Relaxed structures from a DFT study of Ni on Si's site in Si (Fd-3m)

They can include metastable forms and reference structures, such as a clean host or a free molecule. Learned potentials proposed many of the starting structures, and made any amorphous part.

A periodic cell (NiSi255), relaxed in DD-r2SCAN (8.5% exact exchange):
256
Lattice="-10.8755 10.8755 10.8755 10.8755 -10.8755 10.8755 10.8755 10.8755 -10.8755" pbc="T T T"
Si 9.527 9.521 -9.519
Si 10.877 8.156 -8.156
Si 8.165 10.876 -8.156
Si 9.515 6.8 -6.794
Si 6.806 9.521 -6.791
Si 6.807 14.932 -6.794
Si 10.871 5.439 -5.433
Si 8.163 8.162 -5.429
Si 13.595 8.153 -5.43
Si 5.453 10.876 -5.421
Si 5.452 16.275 -5.424
Si 14.956 4.081 -4.073
Si 6.799 6.802 -4.076
Si 12.234 6.798 -4.067
Si 4.084 9.52 -4.068
Si 9.528 9.517 -4.063
Si 6.822 12.23 -4.053
Si 4.081 14.931 -4.065
Si 8.155 5.438 -2.719
Si 13.591 5.439 -2.706
Si 5.447 8.162 -2.71
Si 10.886 8.163 -2.697
Si 2.719 10.874 -2.708
Si 8.196 10.878 -2.68
Si 5.446 13.582 -2.705
Si 2.722 16.281 -2.698
Si 6.79 4.074 -1.372
Si 12.23 4.061 -1.368
Si 17.674 4.073 -1.361
Si 4.081 6.795 -1.364
Si 9.521 6.793 -1.355
Si 4.078 17.67 -1.364
Si 14.948 6.8 -1.333
Si 1.355 9.519 -1.349
Si 6.816 9.516 -1.345
Si 4.083 12.228 -1.347
Si 1.356 14.935 -1.343
Si 2.719 2.722 -0.007
Si 8.143 2.709 -0.01
Si 13.594 2.707 -0.007
Si 5.442 5.44 -0.004
Si 10.867 5.409 -0.008
Si 16.31 5.425 0.004
Si 2.719 8.154 0
Si 8.186 8.165 0.014
Si 13.58 8.153 0.05
Si -0.009 10.875 0.01
Si 5.448 10.872 0.01
Si 2.721 13.584 0.013
Si -0.003 16.31 0.001
Si 2.717 19.029 -0.004
Si 9.507 -1.353 1.356
Si 14.961 -1.352 1.353
Si 1.362 1.363 1.356
Si 6.786 1.355 1.356
Si 12.227 1.353 1.351
Si 17.681 1.354 1.354
Si 4.079 4.081 1.356
Si 9.506 4.059 1.355
Si 14.953 4.059 1.359
Si 1.356 6.795 1.358
Si 6.81 6.799 1.358
Si 12.223 6.753 1.357
Si 4.083 9.512 1.362
Si 9.563 9.52 1.381
Si 1.355 12.232 1.368
Si 6.811 12.235 1.366
Si 4.081 14.954 1.362
Si 1.359 17.67 1.359
Si 5.43 -2.715 2.721
Si 10.869 -2.706 2.72
Si 16.318 -2.706 2.72
Si 2.715 0 2.719
Si 8.147 0 2.719
Si 13.594 0 2.719
Si 0.001 2.72 2.719
Si 5.43 2.714 2.718
Si 10.869 2.706 2.718
Si 16.318 2.706 2.718
Si 2.719 5.438 2.718
Si 8.151 5.42 2.717
Si 13.594 5.41 2.723
Si 10.885 8.108 2.727
Si -0.007 8.155 2.716
Si 5.446 8.154 2.719
Si 2.72 10.876 2.719
Si 8.179 10.875 2.719
Si -0.007 13.596 2.722
Si 5.446 13.597 2.72
Si 2.719 16.312 2.721
Si 4.079 -4.081 4.082
Si 9.506 -4.059 4.084
Si 14.953 -4.059 4.079
Si 1.362 -1.363 4.083
Si 6.787 -1.355 4.083
Si 12.227 -1.353 4.087
Si -1.349 1.354 4.082
Si 4.072 1.359 4.082
Si 9.507 1.353 4.083
Si 14.961 1.352 4.086
Si 1.359 4.081 4.08
Si 6.79 4.068 4.081
Si 12.232 4.057 4.081
Si 14.965 6.741 4.099
Si -1.368 6.797 4.077
Si 4.081 6.797 4.076
Si 9.511 6.767 4.084
Si 1.355 9.519 4.071
Si 6.811 9.516 4.073
Si -1.374 12.235 4.073
Si 4.083 12.239 4.077
Si 1.356 14.956 4.081
Si 5.443 -5.439 5.443
Si 10.867 -5.409 5.446
Si 16.31 -5.425 5.435
Si 8.143 -2.71 5.449
Si 13.594 -2.707 5.445
Si 0.008 -0.002 5.446
Si 5.428 0 5.446
Si -2.707 2.708 5.445
Si 2.717 2.722 5.443
Si 8.147 2.709 5.444
Si 13.594 2.704 5.445
Si -0.003 5.441 5.438
Si 5.44 5.437 5.439
Si 10.871 5.412 5.444
Si -2.734 8.158 5.432
Si 2.721 8.167 5.425
Si 8.169 8.152 5.429
Si -0.009 10.876 5.429
Si 5.448 10.879 5.429
Si -2.742 13.593 5.425
Si 2.719 13.597 5.438
Si 10.859 -0.001 5.455
Si 13.605 8.067 5.476
Si 9.573 9.513 6.741
Si -4.143 12.227 6.735
Si 9.521 -6.793 6.793
Si 6.79 -4.074 6.81
Si 12.23 -4.061 6.806
Si 4.071 -1.359 6.81
Si 9.489 -1.355 6.824
Si 1.364 1.36 6.808
Si 6.785 1.357 6.809
Si 12.23 1.352 6.807
Si -1.357 4.077 6.802
Si 4.077 4.081 6.803
Si 9.51 4.063 6.804
Si 12.228 6.746 6.826
Si -4.081 6.79 6.796
Si 1.356 6.816 6.781
Si 6.803 6.8 6.794
Si -1.373 9.52 6.786
Si 4.083 9.523 6.786
Si 1.355 12.232 6.788
Si 6.816 12.235 6.783
Si -1.373 14.949 6.791
Si 13.591 -5.438 8.145
Si 2.722 5.47 8.136
Si -5.444 8.158 8.143
Si -0.007 8.167 8.147
Si 5.446 8.169 8.144
Si 10.883 8.151 8.147
Si -2.761 10.877 8.116
Si 2.719 10.877 8.147
Si 8.196 10.873 8.119
Si -5.452 13.592 8.136
Si -0.01 13.586 8.144
Si 5.447 13.59 8.149
Si 8.155 -5.438 8.158
Si 5.424 -2.717 8.178
Si 10.865 -2.711 8.17
Si 2.719 0.004 8.176
Si 8.115 -0.002 8.198
Si 0.008 2.725 8.167
Si 5.431 2.718 8.171
Si 10.868 2.708 8.167
Si -2.718 5.438 8.159
Si 8.158 5.437 8.155
Si 12.234 -6.798 9.505
Si 9.503 -4.073 9.523
Si 4.067 1.368 9.542
Si 9.502 1.356 9.528
Si -4.072 4.076 9.52
Si 1.353 4.13 9.488
Si 6.795 4.085 9.518
Si -1.366 6.812 9.51
Si 4.081 6.821 9.504
Si 9.518 6.799 9.512
Si -4.09 9.518 9.504
Si 1.355 9.523 9.507
Si 6.822 9.521 9.491
Si -6.805 12.234 9.504
Si -1.387 12.23 9.49
Si 4.084 12.231 9.506
Si 1.372 -1.353 9.552
Si 6.732 -1.351 9.579
Si -1.302 1.362 9.574
Si 2.73 2.808 10.838
Si 8.163 -8.162 10.868
Si 10.871 -5.439 10.871
Si 8.134 -2.717 10.889
Si -2.706 2.723 10.885
Si 8.142 2.718 10.882
Si -5.436 5.439 10.875
Si -0.004 5.463 10.871
Si 5.452 5.476 10.862
Si -2.728 8.166 10.869
Si 2.718 8.171 10.869
Si 8.169 8.167 10.869
Si -10.867 10.878 10.868
Si -5.448 10.875 10.868
Si -0.017 10.877 10.859
Si 5.453 10.875 10.86
Si 0.106 0.028 10.974
Si 5.332 -0.007 10.982
Si 9.515 -6.799 12.232
Si 6.781 -4.087 12.241
Si 9.502 -1.359 12.241
Si 6.77 1.364 12.242
Si -1.363 4.107 12.23
Si 4.09 4.134 12.215
Si 9.507 4.079 12.237
Si -4.085 6.807 12.233
Si 1.356 6.819 12.233
Si 6.807 6.819 12.232
Si -6.804 9.517 12.232
Si 1.514 1.488 12.308
Si 3.933 -1.353 12.421
Si 8.151 -5.444 13.597
Si 5.407 -2.743 13.615
Ni 2.562 0 13.597
Si 8.135 0 13.595
Si 5.409 2.745 13.575
Si 0.011 2.766 13.587
Si 8.151 5.444 13.592
Si -2.724 5.455 13.597
Si 2.719 5.465 13.591
Si 3.934 1.355 14.768
Si 1.511 -1.49 14.882
Si 6.77 -1.364 14.948
Si -1.312 1.355 14.933
Si 6.782 4.088 14.948
Si -4.066 4.077 14.955
Si 1.348 4.123 14.957
Si 0.105 -0.029 16.216
Si 5.332 0.007 16.207
Si -2.69 2.71 16.299
Si 2.705 2.723 16.264
Si 4.067 -1.368 17.647
Si 1.372 1.353 17.638
Si 4.073 4.076 17.647
Si 2.719 -0.004 19.014
Si 0.01 2.712 19.01
Si 1.364 -1.36 20.382
Si -1.348 1.359 20.377

A periodic cell (NiSi255, charge -1, net moment 1 μB), relaxed in DD-r2SCAN (8.5% exact exchange):
256
Lattice="-10.8755 10.8755 10.8755 10.8755 -10.8755 10.8755 10.8755 10.8755 -10.8755" pbc="T T T"
Si 9.516 9.516 -9.516
Si 8.156 10.876 -8.156
Si 12.234 9.513 -6.799
Si 6.794 14.952 -6.795
Si 5.435 5.447 -5.43
Si 8.154 8.159 -5.44
Si 13.595 8.151 -5.442
Si 5.443 10.877 -5.428
Si 6.798 6.803 -4.075
Si 12.232 6.788 -4.088
Si 4.08 9.519 -4.07
Si 9.515 9.516 -4.083
Si 6.81 12.233 -4.066
Si 4.081 14.95 -4.072
Si 4.082 4.132 -4.024
Si 13.592 5.401 -2.756
Si 5.435 2.726 -2.71
Si 8.155 5.439 -2.718
Si 2.716 5.475 -2.682
Si 5.445 8.165 -2.708
Si 10.872 8.153 -2.731
Si 2.717 10.877 -2.711
Si 8.182 10.879 -2.701
Si 5.445 13.592 -2.712
Si 2.718 16.308 -2.713
Si 4.075 1.362 -1.355
Si 6.798 4.081 -1.353
Si 12.232 4.069 -1.368
Si 17.673 4.072 -1.362
Si 14.958 6.743 -1.413
Si 9.519 6.796 -1.361
Si 1.352 9.522 -1.351
Si 6.814 9.519 -1.35
Si 12.233 9.502 -1.372
Si 4.083 12.233 -1.353
Si 1.355 14.949 -1.354
Si 4.081 17.667 -1.355
Si 1.356 4.088 -1.349
Si 4.081 6.823 -1.333
Si 13.584 8.072 -0.085
Si 0.002 -0.001 0.002
Si 5.434 -0.002 0.002
Si 2.72 2.725 0.005
Si 8.154 2.717 0.003
Si 13.595 2.714 -0.006
Si 19.029 2.716 0.002
Si -0.008 5.444 0.006
Si 5.445 5.448 0.009
Si 10.872 5.426 -0.004
Si 16.311 5.429 -0.007
Si 2.716 8.174 0.017
Si 8.184 8.168 0.011
Si 5.45 10.878 0.006
Si 2.717 13.59 0.004
Si 2.716 19.025 0.003
Si 12.233 6.784 1.345
Si 9.516 -1.359 1.359
Si 1.359 1.363 1.361
Si 6.794 1.359 1.361
Si 12.234 1.358 1.356
Si 17.669 1.358 1.36
Si 4.08 4.087 1.363
Si 9.515 4.073 1.359
Si 14.951 4.074 1.358
Si 1.352 6.806 1.366
Si 6.814 6.806 1.363
Si 4.085 9.524 1.368
Si 9.568 9.521 1.364
Si 1.351 12.233 1.362
Si 6.82 12.231 1.364
Si 4.083 14.947 1.361
Si 1.353 17.664 1.36
Si 10.877 -2.717 2.718
Si 16.31 -2.717 2.717
Si 2.72 0 2.719
Si 8.156 0 2.719
Si 13.596 0 2.719
Si -0.005 2.725 2.719
Si 5.443 2.728 2.72
Si 10.877 2.717 2.72
Si 16.31 2.717 2.721
Si 2.717 5.446 2.721
Si 13.593 5.435 2.716
Si 8.182 5.455 2.723
Si -0.017 8.162 2.72
Si 5.45 8.163 2.722
Si 10.963 8.203 2.733
Si 2.716 10.876 2.719
Si 8.193 10.876 2.719
Si -0.017 13.589 2.718
Si 5.45 13.588 2.716
Si 2.717 16.305 2.717
Si -0.005 19.027 2.719
Si 9.515 -4.073 4.079
Si 14.951 -4.074 4.081
Si 6.794 -1.359 4.077
Si 12.234 -1.357 4.082
Si 17.669 -1.358 4.078
Si -1.36 1.36 4.078
Si 4.079 1.366 4.077
Si 9.516 1.359 4.079
Si 14.954 1.358 4.085
Si 1.353 4.087 4.078
Si 6.81 4.091 4.076
Si 12.237 4.076 4.079
Si -1.384 6.808 4.079
Si 4.083 6.804 4.077
Si 9.562 6.826 4.066
Si 14.949 6.795 4.08
Si 1.351 9.518 4.077
Si 6.82 9.52 4.074
Si -1.384 12.231 4.074
Si 4.085 12.227 4.07
Si 1.352 14.945 4.072
Si -1.37 17.666 4.076
Si 4.08 17.664 4.075
Si 10.872 -5.426 5.442
Si 8.154 -2.717 5.435
Si 13.595 -2.714 5.444
Si 0.002 0.001 5.436
Si 5.434 0.002 5.436
Si 10.871 0 5.444
Si -2.718 2.719 5.44
Si 2.716 2.726 5.435
Si 8.158 2.721 5.438
Si 13.591 2.717 5.445
Si -0.013 5.447 5.435
Si 5.445 5.445 5.436
Si 10.881 5.441 5.439
Si 16.308 5.435 5.436
Si -2.764 8.175 5.42
Si 2.717 8.161 5.434
Si 8.185 8.163 5.432
Si -0.017 10.874 5.432
Si 5.45 10.873 5.432
Si -2.74 13.593 5.436
Si 2.716 13.578 5.421
Si -0.008 16.307 5.432
Si 5.445 16.303 5.43
Si 9.519 -6.795 6.799
Si 6.798 -4.081 6.791
Si 12.232 -4.068 6.807
Si 4.075 -1.361 6.793
Si 9.505 -1.356 6.804
Si 1.362 1.361 6.795
Si 6.794 1.362 6.795
Si 12.229 1.359 6.806
Si -1.358 4.078 6.8
Si 4.081 4.084 6.793
Si 9.517 4.081 6.797
Si -4.087 6.797 6.797
Si 1.355 6.802 6.792
Si 6.812 6.804 6.79
Si 12.242 6.796 6.799
Si -1.384 9.516 6.786
Si 4.083 9.518 6.791
Si 9.562 9.529 6.769
Si -4.112 12.232 6.783
Si 1.352 12.229 6.789
Si 6.814 12.232 6.788
Si -1.371 14.949 6.793
Si 4.081 14.928 6.772
Si 5.435 -2.726 8.148
Si -0.013 8.159 8.147
Si 5.445 8.159 8.15
Si -2.739 10.879 8.147
Si 2.717 10.874 8.149
Si 8.182 10.872 8.139
Si 5.445 13.586 8.146
Si 10.872 -8.153 8.169
Si 8.155 -5.439 8.156
Si 10.868 -2.713 8.163
Si 2.717 -0.003 8.154
Si 8.136 -0.003 8.166
Si 0.006 2.72 8.16
Si 5.432 2.717 8.154
Si 10.863 2.716 8.166
Si -2.72 5.439 8.155
Si 2.718 5.443 8.152
Si 8.155 5.436 8.158
Si -5.443 8.158 8.16
Si 10.881 8.156 8.154
Si -8.158 10.879 8.16
Si -0.008 13.588 8.15
Si 9.515 -9.516 9.521
Si 9.505 -4.074 9.521
Si 6.764 -1.357 9.53
Si -1.313 1.347 9.545
Si 4.074 1.361 9.514
Si 9.492 1.36 9.527
Si -4.063 4.071 9.523
Si 1.367 4.08 9.515
Si 6.788 4.078 9.516
Si -1.358 6.795 9.517
Si 4.081 6.801 9.51
Si 9.517 6.798 9.514
Si -9.514 9.515 9.518
Si -4.081 9.514 9.518
Si 1.353 9.516 9.507
Si 6.81 9.518 9.504
Si -1.37 12.232 9.509
Si 4.08 12.232 9.508
Si 8.135 -2.717 10.877
Si 0.087 0.014 10.922
Si 5.358 -0.036 10.903
Si 10.859 0.001 10.881
Si -2.69 2.713 10.882
Si 2.717 2.716 10.879
Si 8.112 2.701 10.894
Si -5.431 5.431 10.878
Si 0.006 5.435 10.875
Si 5.432 5.441 10.877
Si 10.863 5.428 10.878
Si -2.718 8.155 10.876
Si 2.716 8.159 10.869
Si 8.158 8.157 10.874
Si -0.005 10.876 10.87
Si 5.443 10.874 10.867
Si 9.505 -6.79 12.238
Si 6.764 -4.064 12.238
Si 3.889 -1.405 12.189
Si 9.491 -1.355 12.24
Si -1.313 4.05 12.248
Si 4.074 4.08 12.234
Si 9.492 4.067 12.235
Si -4.065 6.785 12.237
Si 1.362 6.799 12.234
Si 6.794 6.799 12.233
Si -6.797 9.509 12.236
Si 4.079 9.517 12.228
Si 1.551 1.272 12.322
Si 6.724 1.343 12.252
Si 8.136 -5.428 13.591
Si 5.358 -2.692 13.558
Ni 2.905 0 13.595
Si 8.117 0 13.595
Si 0.087 2.672 13.581
Si 5.358 2.692 13.631
Si -2.694 5.42 13.591
Si 2.717 5.441 13.598
Si 8.136 5.428 13.598
Si -5.432 8.148 13.593
Si 1.55 -1.272 14.867
Si 6.724 -1.343 14.937
Si -1.308 1.355 14.949
Si 3.889 1.405 15
Si -4.061 4.069 14.951
Si 1.357 4.091 14.968
Si 6.764 4.064 14.951
Si 2.717 -2.716 16.31
Si 0.087 -0.014 16.267
Si 5.358 0.036 16.286
Si -2.692 2.708 16.302
Si 2.708 2.804 16.398
Si 4.074 -1.361 17.675
Si 1.357 1.374 17.686

A periodic cell (NiSi255, charge -2, net moment 2 μB), relaxed in DD-r2SCAN (8.5% exact exchange):
256
Lattice="-10.8755 10.8755 10.8755 10.8755 -10.8755 10.8755 10.8755 10.8755 -10.8755" pbc="T T T"
Si 9.517 9.517 -9.516
Si 10.873 8.154 -8.155
Si 8.156 10.875 -8.156
Si 6.796 9.514 -6.796
Si 12.234 9.513 -6.795
Si 10.873 5.437 -5.434
Si 8.157 8.155 -5.434
Si 14.953 4.082 -4.074
Si 6.793 6.791 -4.08
Si 12.232 6.798 -4.073
Si 4.08 9.513 -4.075
Si 9.517 9.514 -4.073
Si 6.795 12.233 -4.08
Si 4.079 14.953 -4.075
Si 10.873 2.722 -2.719
Si 8.159 5.441 -2.715
Si 13.598 5.446 -2.71
Si 5.445 8.156 -2.713
Si 10.886 8.167 -2.707
Si 2.719 10.874 -2.716
Si 8.158 10.881 -2.72
Si 5.438 13.593 -2.718
Si 2.715 16.289 -2.694
Si 14.956 1.362 -1.362
Si 6.794 4.076 -1.365
Si 12.232 4.083 -1.358
Si 4.077 6.794 -1.362
Si 9.522 6.801 -1.355
Si 1.356 9.515 -1.357
Si 6.811 9.514 -1.353
Si 4.082 12.231 -1.355
Si 4.079 17.67 -1.358
Si 1.358 14.936 -1.341
Si 5.435 0.002 -0.003
Si 10.873 0.001 -0.002
Si 16.31 0 0.002
Si 2.72 2.721 -0.003
Si 8.157 2.722 -0.001
Si 13.596 2.723 -0.001
Si 5.445 5.443 0
Si 10.886 5.449 0.01
Si 2.72 8.156 0
Si 8.187 8.173 0.017
Si 5.447 10.875 0.003
Si 2.72 13.582 0.013
Si -0.005 16.308 0.006
Si 2.716 19.031 -0.001
Si 4.075 -1.358 1.359
Si 9.517 -1.36 1.361
Si 14.951 -1.361 1.361
Si 1.359 1.362 1.358
Si 6.796 1.36 1.358
Si 12.234 1.361 1.357
Si 17.672 1.361 1.36
Si 4.08 4.081 1.357
Si 9.518 4.083 1.358
Si 14.95 4.086 1.362
Si 1.356 6.799 1.359
Si 6.811 6.803 1.358
Si 12.239 6.821 1.367
Si 4.082 9.516 1.36
Si 9.569 9.529 1.372
Si 1.354 12.229 1.366
Si 6.812 12.232 1.363
Si 4.082 14.95 1.364
Si 1.359 17.67 1.361
Si 5.435 -2.717 2.719
Si 16.31 -2.722 2.722
Si 2.715 0 2.719
Si 8.156 0 2.719
Si 13.59 0 2.719
Si -0.002 2.721 2.718
Si 5.435 2.717 2.72
Si 10.876 2.722 2.719
Si 16.31 2.722 2.717
Si 2.719 5.44 2.718
Si 8.158 5.436 2.724
Si 13.594 5.45 2.723
Si -0.008 8.16 2.716
Si 5.447 8.159 2.719
Si 2.72 10.875 2.719
Si 8.183 10.875 2.719
Si -0.008 13.591 2.723
Si 5.447 13.591 2.72
Si 2.719 16.311 2.721
Si 10.916 8.176 2.767
Si 4.08 -4.081 4.081
Si 9.518 -4.083 4.081
Si 6.796 -1.36 4.081
Si 12.234 -1.361 4.082
Si -1.358 1.358 4.08
Si 4.075 1.358 4.08
Si 9.517 1.36 4.078
Si 14.951 1.361 4.077
Si -4.08 4.079 4.079
Si 1.359 4.08 4.078
Si 6.796 4.076 4.076
Si 12.236 4.084 4.078
Si -1.369 6.801 4.077
Si 4.082 6.801 4.075
Si 9.523 6.8 4.072
Si 1.355 9.522 4.073
Si 6.812 9.519 4.076
Si -1.375 12.232 4.076
Si 4.082 12.235 4.079
Si 1.356 14.952 4.08
Si -1.365 17.668 4.077
Si 2.72 -2.721 5.442
Si 8.157 -2.722 5.44
Si 13.596 -2.723 5.44
Si 0.001 0 5.441
Si 5.435 -0.002 5.441
Si 10.873 -0.002 5.441
Si 16.31 0 5.436
Si -2.721 2.72 5.435
Si 2.717 2.719 5.44
Si 8.155 2.716 5.439
Si 13.592 2.72 5.439
Si -0.004 5.443 5.433
Si 5.438 5.438 5.437
Si 10.873 5.437 5.443
Si 16.309 5.44 5.434
Si -2.732 8.165 5.43
Si 2.72 8.169 5.426
Si 8.166 8.155 5.44
Si 10.916 10.828 5.418
Si -0.008 10.879 5.435
Si 5.447 10.876 5.435
Si -2.737 13.592 5.436
Si 2.72 13.595 5.439
Si 13.577 8.115 5.48
Si 6.793 -4.076 6.804
Si 12.232 -4.083 6.797
Si 4.075 -1.358 6.805
Si 9.511 -1.358 6.802
Si 1.36 1.359 6.803
Si 6.796 1.36 6.799
Si 12.234 1.359 6.8
Si -1.36 4.079 6.795
Si 4.079 4.081 6.797
Si 9.515 4.075 6.798
Si -4.081 6.798 6.797
Si 1.358 6.815 6.78
Si 6.8 6.799 6.796
Si 12.237 6.764 6.831
Si -1.369 9.518 6.794
Si 4.082 9.52 6.794
Si 9.523 9.523 6.795
Si -4.103 12.22 6.779
Si 1.356 12.236 6.796
Si 6.811 12.237 6.792
Si -1.369 14.95 6.794
Si 13.598 -5.446 8.149
Si 2.715 5.462 8.132
Si -2.73 10.881 8.149
Si -5.442 13.593 8.146
Si 8.159 -5.441 8.154
Si 5.434 -2.718 8.168
Si 10.873 -2.722 8.157
Si 2.719 0.003 8.169
Si 8.145 -0.006 8.165
Si -0.003 2.724 8.156
Si 5.433 2.715 8.159
Si 10.871 2.713 8.163
Si -2.721 5.44 8.155
Si 8.155 5.436 8.159
Si -5.442 8.161 8.155
Si -0.004 8.162 8.152
Si 5.438 8.158 8.157
Si 10.873 8.151 8.158
Si 2.719 10.877 8.154
Si 8.158 10.87 8.158
Si 5.445 13.595 8.152
Si 9.518 -9.514 9.512
Si 6.794 -6.791 9.519
Si 12.232 -6.798 9.511
Si 4.062 -4.058 9.537
Si 9.506 -4.074 9.521
Si 1.364 -1.353 9.54
Si 6.772 -1.344 9.535
Si -1.352 1.352 9.519
Si 4.079 1.366 9.528
Si 9.507 1.358 9.52
Si -4.075 4.076 9.519
Si 1.361 4.111 9.484
Si 6.794 4.077 9.518
Si -1.36 6.8 9.516
Si 4.079 6.798 9.514
Si 9.515 6.797 9.519
Si -4.08 9.516 9.515
Si 1.359 9.517 9.514
Si 6.796 9.518 9.519
Si -6.801 12.233 9.509
Si -1.365 12.233 9.512
Si 2.702 2.761 10.834
Si 8.157 -8.155 10.873
Si 5.434 -5.427 10.877
Si 10.873 -5.437 10.873
Si 2.746 -2.672 10.923
Si 8.139 -2.716 10.878
Si 0.04 0.047 10.896
Si 5.386 -0.024 10.917
Si 10.868 -0.003 10.879
Si -2.71 2.721 10.874
Si 8.143 2.711 10.884
Si -5.437 5.437 10.877
Si -0.003 5.439 10.871
Si 5.433 5.436 10.88
Si -2.721 8.159 10.875
Si 2.717 8.155 10.875
Si 8.155 8.156 10.879
Si -10.875 10.876 10.873
Si 9.511 -6.793 12.237
Si 9.5 -1.357 12.238
Si 1.47 1.373 12.222
Si 6.766 1.36 12.235
Si -1.352 4.076 12.242
Si 4.079 4.066 12.228
Si 9.507 4.075 12.237
Si -4.08 6.799 12.238
Si 1.36 6.792 12.236
Si 6.796 6.796 12.235
Si 6.772 -4.06 12.251
Si 3.956 -1.232 12.363
Si 0.04 2.699 13.548
Si 8.145 -5.43 13.589
Si 5.386 -2.678 13.571
Ni 2.553 0 13.595
Si 8.132 0 13.595
Si 5.386 2.677 13.618
Si -2.718 5.439 13.59
Si 2.719 5.425 13.592
Si 8.145 5.429 13.6
Si 0.001 8.153 13.595
Si 3.956 1.231 14.827
Si -1.307 1.347 14.942
Si 1.364 4.054 14.948
Si 6.772 4.059 14.939
Si 4.079 -4.067 14.961
Si 1.471 -1.373 14.968
Si 6.766 -1.36 14.955
Si -4.065 4.072 14.957
Si 4.074 6.789 14.953
Si 5.386 0.023 16.273
Si -2.689 2.702 16.297
Si 2.746 2.672 16.267
Si -5.431 5.433 16.314
Si 0.01 5.426 16.304
Si 5.434 5.427 16.313
Si 1.364 1.353 17.649
Si 4.079 -1.366 17.662
Si -1.354 4.075 17.67
Si 4.062 4.058 17.653
Si 2.719 -0.003 19.02
Si 0.01 2.709 19.021
Si 1.36 -1.359 20.387
